Relaxed structures: P41212 SiO2(001) on R-3c Cr2O3(10-11)

2 cells of SiO2(001) on 2 of Cr2O3(10-11), with [100] along [1-210]; the film is strained by −0.2% and −3.9% in the plane and +0.2% along its normal. The learned potential PET-MAD placed the film on the substrate, for up to three pairs of terminations. DFT then relaxed up to 6 Å on each side of the interface, with the rest of the substrate held and the rest of the film rigid, and the same atoms of each slab alone.

The interface (36 Cr, 98 O and 22 Si atoms), relaxed in r2SCAN+rVV10:
156
Lattice="4.943 0 0 0 9.5215 0 0 0 50.4" pbc="T T F"
O 3.524 0.026 6.514
O 1.052 4.787 6.514
Cr 2.541 4.162 7.278
Cr 0.069 8.922 7.278
O 3.761 2.779 7.386
O 1.289 7.539 7.386
Cr 2.785 1.166 7.717
Cr 0.313 5.927 7.717
O 0.961 0.919 8.017
O 3.433 5.679 8.017
O 1.687 3.405 8.835
O 4.159 8.166 8.835
Cr 0.036 2.528 8.941
Cr 2.508 7.289 8.941
O 3.545 1.158 9.496
O 1.074 5.918 9.496
Cr 2.455 4.561 10.087
Cr 4.926 9.322 10.087
O 4.208 3.829 10.266
O 1.736 8.59 10.266
O 0.76 1.555 10.733
O 3.231 6.316 10.733
Cr 2.464 0.81 11.09
Cr 4.935 5.571 11.09
O 1.489 4.181 11.63
O 3.96 8.941 11.63
Cr 0 2.9 11.958
Cr 2.471 7.66 11.958
O 3.232 2.028 12.347
O 0.76 6.788 12.347
O 4.183 4.556 12.818
O 1.711 9.317 12.818
Cr 2.471 3.684 13.207
Cr 0 8.445 13.207
O 0.951 2.423 13.604
O 3.422 7.183 13.604
Cr 2.471 1.161 14
Cr 0 5.921 14
O 4.183 0.289 14.389
O 1.711 5.05 14.389
O 3.232 2.817 14.86
O 0.76 7.578 14.86
Cr 0 1.945 15.249
Cr 2.471 6.706 15.249
O 1.52 0.684 15.646
O 3.992 5.444 15.646
Cr 2.471 4.183 16.042
Cr 0 8.943 16.042
O 0.76 3.311 16.431
O 3.232 8.072 16.431
O 4.183 1.078 16.902
O 1.711 5.839 16.902
Cr 2.471 0.207 17.291
Cr 0 4.967 17.291
O 3.422 3.706 17.688
O 0.951 8.466 17.688
Cr 0 2.444 18.084
Cr 2.471 7.205 18.084
O 1.711 1.572 18.473
O 4.183 6.333 18.473
O 0.76 4.1 18.944
O 3.232 8.861 18.944
Cr 2.47 3.222 19.325
Cr 4.94 7.995 19.331
O 3.98 1.967 19.73
O 1.531 6.735 19.732
Cr 2.446 0.701 20.13
Cr 0.018 5.476 20.107
O 3.268 4.607 20.465
O 0.73 9.352 20.519
O 1.708 2.353 20.98
O 4.168 7.118 20.966
Cr 4.915 1.48 21.38
Cr 2.487 6.229 21.361
O 0.986 4.964 21.735
O 3.357 0.234 21.802
Cr 2.577 3.718 22.106
Cr 4.839 8.459 22.195
O 1.661 7.584 22.556
O 4.245 2.82 22.67
O 0.69 0.577 22.977
O 3.313 5.388 23.021
Cr 0.118 4.46 23.391
Cr 2.36 9.229 23.446
O 1.677 3.341 23.656
O 3.862 8.052 23.779
Cr 2.46 6.773 24.111
Cr 0.527 2.029 24.2
O 0.922 5.707 24.684
O 2.049 1.173 25.058
O 1.651 8.256 25.112
O 0.054 3.462 25.411
Si 0.942 4.707 25.984
Si 1.961 9.473 26.133
O 2.496 4.714 26.517
O 3.454 9.279 26.698
O 0.096 5.224 27.253
O 0.94 0.193 27.381
Si 3.499 5.17 27.721
Si 4.348 0.308 27.905
O 3.229 6.687 28.187
O 3.94 1.83 28.275
O 3.365 4.232 29.025
O 3.989 8.966 29.225
Si 3.373 2.701 29.52
Si 3.353 7.518 29.566
O 1.859 2.366 29.972
O 1.833 7.5 30.102
O 4.3 6.929 30.733
O 4.323 2.469 30.806
Si 0.889 2.115 31.247
Si 0.889 6.876 31.247
O 1.083 0.569 31.653
O 1.083 5.33 31.653
O 1.249 2.949 32.581
O 1.249 7.71 32.581
Si 1.443 4.496 32.987
Si 1.443 9.257 32.987
O 2.97 4.749 33.429
O 2.97 9.51 33.429
O 0.498 0.109 34.238
O 0.498 4.87 34.238
Si 3.914 0.362 34.681
Si 3.914 5.122 34.681
O 3.721 1.908 35.088
O 3.721 6.669 35.088
O 3.554 4.29 36.016
O 3.554 9.051 36.016
Si 3.361 2.743 36.422
Si 3.361 7.503 36.422
O 1.834 2.489 36.864
O 1.834 7.249 36.864
O 4.306 2.369 37.673
O 4.306 7.13 37.673
Si 0.889 2.115 38.115
Si 0.889 6.876 38.115
O 1.083 0.569 38.522
O 1.083 5.33 38.522
O 1.253 2.942 39.458
O 1.253 7.703 39.458
Si 1.454 4.495 39.85
Si 1.454 9.256 39.85
O 2.99 4.741 40.275
O 2.99 9.502 40.275
O 0.519 0.107 41.112
O 0.519 4.868 41.112
Si 3.932 0.361 41.538
Si 3.932 5.122 41.538
O 3.743 1.92 41.915
O 3.743 6.681 41.915
O 3.487 4.265 42.84
O 3.487 9.026 42.84
Si 2.891 2.784 42.97
Si 2.891 7.544 42.97
O 1.67 2.336 43.74
O 1.67 7.097 43.74

The strained slab of P41212 SiO2(001) alone (44 O and 22 Si atoms), relaxed in r2SCAN+rVV10:
66
Lattice="4.943 0 0 0 9.5215 0 0 0 33.6" pbc="T T F"
O 1.075 0.094 7.255
Si 1.591 0.435 8.636
O 1.568 2.209 8.889
O 3.104 0.065 9.155
O 3.175 4.405 9.309
Si 1.792 3.64 9.354
O 0.707 0.027 9.993
O 0.703 4.598 9.969
Si 4.119 0.285 10.35
Si 4.15 4.956 10.501
O 3.995 6.512 10.792
O 3.978 1.853 10.855
O 3.749 8.941 11.694
O 3.818 4.185 11.876
Si 3.612 7.403 12.112
Si 3.616 2.606 12.215
O 2.053 2.391 12.574
O 2.105 7.068 12.582
O 4.573 7.014 13.358
O 4.531 2.199 13.467
Si 1.142 1.962 13.833
Si 1.142 6.723 13.833
O 1.336 0.416 14.24
O 1.336 5.177 14.24
O 1.501 2.796 15.167
O 1.501 7.557 15.167
Si 1.695 4.343 15.574
Si 1.695 9.104 15.574
O 3.222 4.596 16.015
O 3.222 9.357 16.015
O 0.75 4.717 16.824
O 0.75 9.477 16.824
Si 4.166 0.209 17.267
Si 4.166 4.969 17.267
O 3.974 1.755 17.674
O 3.974 6.516 17.674
O 3.806 4.137 18.602
O 3.806 8.898 18.602
Si 3.614 2.59 19.008
Si 3.614 7.35 19.008
O 2.087 2.336 19.451
O 2.087 7.096 19.451
O 4.558 2.216 20.259
O 4.558 6.977 20.259
Si 1.142 1.962 20.702
Si 1.142 6.723 20.702
O 1.336 0.416 21.109
O 1.336 5.177 21.109
O 1.506 2.789 22.044
O 1.506 7.55 22.044
Si 1.706 4.342 22.436
Si 1.706 9.103 22.436
O 3.242 4.588 22.862
O 3.242 9.349 22.862
O 0.772 4.715 23.698
O 0.772 9.476 23.698
Si 4.185 0.208 24.125
Si 4.185 4.969 24.125
O 3.996 1.767 24.501
O 3.996 6.528 24.501
O 3.739 4.112 25.426
O 3.739 8.873 25.426
Si 3.143 2.631 25.556
Si 3.143 7.391 25.556
O 1.922 2.183 26.326
O 1.922 6.944 26.326

The interface (36 Cr, 98 O and 22 Si atoms), relaxed in r2SCAN+rVV10:
156
Lattice="4.943 0 0 0 9.5215 0 0 0 51.84" pbc="T T F"
O 3.524 0.026 6.64
O 1.052 4.787 6.64
Cr 2.541 4.162 7.405
Cr 0.069 8.922 7.405
O 3.761 2.779 7.512
O 1.289 7.539 7.512
Cr 2.785 1.166 7.844
Cr 0.313 5.927 7.844
O 0.961 0.919 8.144
O 3.433 5.679 8.144
O 1.687 3.405 8.962
O 4.159 8.166 8.962
Cr 0.036 2.528 9.067
Cr 2.508 7.289 9.067
O 3.545 1.158 9.623
O 1.074 5.918 9.623
Cr 2.455 4.561 10.214
Cr 4.926 9.322 10.214
O 4.208 3.829 10.392
O 1.736 8.59 10.392
O 0.76 1.555 10.86
O 3.231 6.316 10.86
Cr 2.464 0.81 11.216
Cr 4.935 5.571 11.216
O 1.489 4.181 11.757
O 3.96 8.941 11.757
Cr 0 2.9 12.085
Cr 2.471 7.66 12.085
O 3.232 2.028 12.474
O 0.76 6.788 12.474
O 4.183 4.556 12.945
O 1.711 9.317 12.945
Cr 2.471 3.684 13.334
Cr 0 8.445 13.334
O 0.951 2.423 13.73
O 3.422 7.183 13.73
Cr 2.471 1.161 14.127
Cr 0 5.921 14.127
O 4.183 0.289 14.516
O 1.711 5.05 14.516
O 3.232 2.817 14.987
O 0.76 7.578 14.987
Cr 0 1.945 15.376
Cr 2.471 6.706 15.376
O 1.52 0.684 15.772
O 3.992 5.444 15.772
Cr 2.471 4.183 16.169
Cr 0 8.943 16.169
O 0.76 3.311 16.558
O 3.232 8.072 16.558
O 4.183 1.078 17.029
O 1.711 5.839 17.029
Cr 2.471 0.207 17.418
Cr 0 4.967 17.418
O 3.422 3.706 17.814
O 0.951 8.466 17.814
Cr 0 2.444 18.211
Cr 2.471 7.205 18.211
O 1.711 1.572 18.6
O 4.183 6.333 18.6
O 0.76 4.1 19.071
O 3.232 8.861 19.071
Cr 2.479 3.242 19.465
Cr 0.009 7.992 19.463
O 4.007 1.975 19.864
O 1.528 6.732 19.858
Cr 2.48 0.721 20.229
Cr 0.018 5.465 20.274
O 3.25 4.593 20.632
O 0.79 9.362 20.637
O 1.735 2.373 21.117
O 4.216 7.144 21.12
Cr 0.038 1.514 21.499
Cr 2.503 6.25 21.489
O 3.482 0.224 21.859
O 0.996 4.994 21.933
Cr 0.049 8.483 22.333
Cr 2.492 3.722 22.354
O 1.779 7.639 22.732
O 4.181 2.813 22.76
O 3.384 5.402 23.012
O 0.902 0.65 23.126
Cr 2.578 9.182 23.374
Cr 0.162 4.732 23.728
O 1.503 3.286 23.95
O 3.995 8.109 23.955
Cr 0.168 2.025 24.214
Cr 2.823 6.486 24.399
O 1.204 5.879 24.639
O 3.877 5.216 25.466
O 3.924 1.737 25.593
Si 4.255 5.137 27.043
Si 4.335 1.995 27.134
O 0.88 1.387 27.393
O 0.714 5.834 27.44
O 4.325 3.575 27.463
O 3.203 5.932 27.974
O 3.362 1.213 28.159
Si 1.756 6.24 28.591
Si 1.876 1.559 28.665
O 1.671 7.805 28.994
O 1.806 3.095 29.138
O 1.495 0.667 29.946
O 1.508 5.48 30.006
Si 1.34 8.632 30.347
Si 1.354 3.935 30.434
O 4.76 3.632 30.824
O 4.768 8.379 30.826
O 2.301 8.28 31.597
O 2.282 3.562 31.696
Si 3.818 3.258 32.077
Si 3.818 8.019 32.077
O 4.012 1.712 32.483
O 4.012 6.473 32.483
O 4.178 4.092 33.411
O 4.178 8.853 33.411
Si 4.372 0.878 33.817
Si 4.372 5.638 33.817
O 0.956 1.131 34.259
O 0.956 5.892 34.259
O 3.427 1.252 35.068
O 3.427 6.012 35.068
Si 1.9 1.504 35.511
Si 1.9 6.265 35.511
O 1.707 3.051 35.918
O 1.707 7.812 35.918
O 1.54 0.672 36.846
O 1.54 5.432 36.846
Si 1.347 3.885 37.252
Si 1.347 8.646 37.252
O 4.763 3.631 37.695
O 4.763 8.392 37.695
O 2.292 3.512 38.503
O 2.292 8.273 38.503
Si 3.818 3.258 38.946
Si 3.818 8.019 38.946
O 4.012 1.712 39.352
O 4.012 6.473 39.352
O 4.175 4.088 40.288
O 4.175 8.849 40.288
Si 4.37 0.878 40.686
Si 4.37 5.638 40.686
O 0.946 1.145 41.142
O 0.946 5.905 41.142
O 3.42 1.26 41.929
O 3.42 6.021 41.929
Si 1.892 1.529 42.384
Si 1.892 6.29 42.384
O 1.66 3.08 42.769
O 1.66 7.841 42.769
O 1.627 0.655 43.724
O 1.627 5.416 43.724
Si 2.221 3.952 44.012
Si 2.221 8.713 44.012
O 3.218 3.486 45.041
O 3.218 8.247 45.041

The strained slab of P41212 SiO2(001) alone (44 O and 22 Si atoms), relaxed in r2SCAN+rVV10:
66
Lattice="4.943 0 0 0 9.5215 0 0 0 33.6" pbc="T T F"
O 4.003 6.306 7.3
O 4.594 3.854 8.49
Si 4.583 5.598 8.504
O 1.216 1.485 8.884
O 1.202 5.775 9.017
Si 0.098 2.616 9.294
O 3.78 1.851 10.009
O 3.725 5.851 9.953
Si 2.19 6.262 10.144
Si 2.205 1.611 10.176
O 1.373 3.071 10.564
O 1.927 7.824 10.551
O 1.827 0.678 11.411
O 1.754 5.53 11.585
Si 1.485 8.655 11.843
Si 1.38 4.05 11.949
O 4.886 8.493 12.33
O 4.794 3.838 12.359
O 2.36 3.428 13.061
O 2.376 8.332 13.153
Si 3.902 3.317 13.569
Si 3.902 8.077 13.569
O 4.096 1.771 13.976
O 4.096 6.531 13.976
O 4.261 4.151 14.904
O 4.261 8.911 14.904
Si 4.455 0.937 15.31
Si 4.455 5.697 15.31
O 1.039 1.19 15.752
O 1.039 5.951 15.752
O 3.51 1.31 16.561
O 3.51 6.071 16.561
Si 1.983 1.563 17.004
Si 1.983 6.324 17.004
O 1.791 3.11 17.411
O 1.791 7.87 17.411
O 1.623 0.73 18.339
O 1.623 5.491 18.339
Si 1.431 3.944 18.745
Si 1.431 8.704 18.745
O 4.847 3.69 19.188
O 4.847 8.451 19.188
O 2.375 3.571 19.996
O 2.375 8.331 19.996
Si 3.902 3.317 20.438
Si 3.902 8.077 20.438
O 4.096 1.771 20.845
O 4.096 6.531 20.845
O 4.258 4.147 21.78
O 4.258 8.908 21.78
Si 4.454 0.936 22.179
Si 4.454 5.697 22.179
O 1.03 1.203 22.635
O 1.03 5.964 22.635
O 3.503 1.319 23.422
O 3.503 6.08 23.422
Si 1.976 1.587 23.877
Si 1.976 6.348 23.877
O 1.743 3.139 24.262
O 1.743 7.899 24.262
O 1.711 0.714 25.217
O 1.711 5.475 25.217
Si 2.304 4.011 25.505
Si 2.304 8.771 25.505
O 3.302 3.545 26.534
O 3.302 8.306 26.534
